Crystal record: Rb2LiIrI2Br4 (C2/m)

This crystal was derived from Rb2LiIrBr6 (P-3m1; itself a constructed crystal) by replacing 33.3% of the Br by I in an ordered pattern.

How was it computed?
r2SCAN: meta-GGA DFT (our DFT code), gave the structure
G0W0@PBE: many-body GW (VASP), at the r2SCAN geometry

Computing times, on virtual CPUs of a shared AMD EPYC server
Method | k-points | One run
r2SCAN (our DFT code) | 4×4×4 | 70 s on 1 CPU
HSE06 (VASP) | 2×2×2 | not given
G0W0@PBE (VASP) | 2×2×2 | not given
evGW0@r2SCAN (VASP) | 2×2×2 | not given
One run is the wall time to compute the 10-atom cell from scratch, at fixed geometry with those k-points, plus any analysis of its bands, orbitals and charges, which differs between methods.

The G0W0@PBE gap is rough, as its basis and k-mesh aren't fully converged. Spin-orbit coupling is left out of the properties listed below, though the crystal holds I and Ir. The formation energy's elemental references include the Br2 molecule and the I2 molecule.

Where are the atoms?
The crystal is monoclinic (C2/m). Its primitive cell in JSON:
{"lattice_angstrom": [[0.0, -6.6008, 3.811], [-0.5908, 6.599, 3.8079], [-6.7298, 0.2967, 0.5139]], "species": ["Li", "Br", "Br", "Br", "Br", "I", "I", "Rb", "Rb", "Ir"], "fractional": [[0.0, 0.0, 0.0], [0.2975, 0.1333, 0.7098], [0.7025, 0.8667, 0.2902], [0.8358, 0.1333, 0.7098], [0.1642, 0.8667, 0.2902], [0.8215, 0.643, 0.7627], [0.1785, 0.357, 0.2373], [0.6794, 0.3588, 0.3098], [0.3206, 0.6412, 0.6902], [0.0, 0.0, 0.5]]}

What does the calculation predict?
Band gap (eV): r2SCAN gives 1.93, G0W0@PBE gives 3.22
Formation energy (eV/atom): r2SCAN gives −1.355
Volume per atom (Å³): r2SCAN gives 33.57
Mean static permittivity: r2SCAN gives 8.2

In r2SCAN the gap is nearly direct. The self-consistent evGW0@r2SCAN in the program VASP gives a band gap of 3.82 eV.

What is known of its stability?
At 0 K, r2SCAN finds no imaginary vibration at the zone centre, though PBEsol in our DFT code finds almost no stiffness against one strain.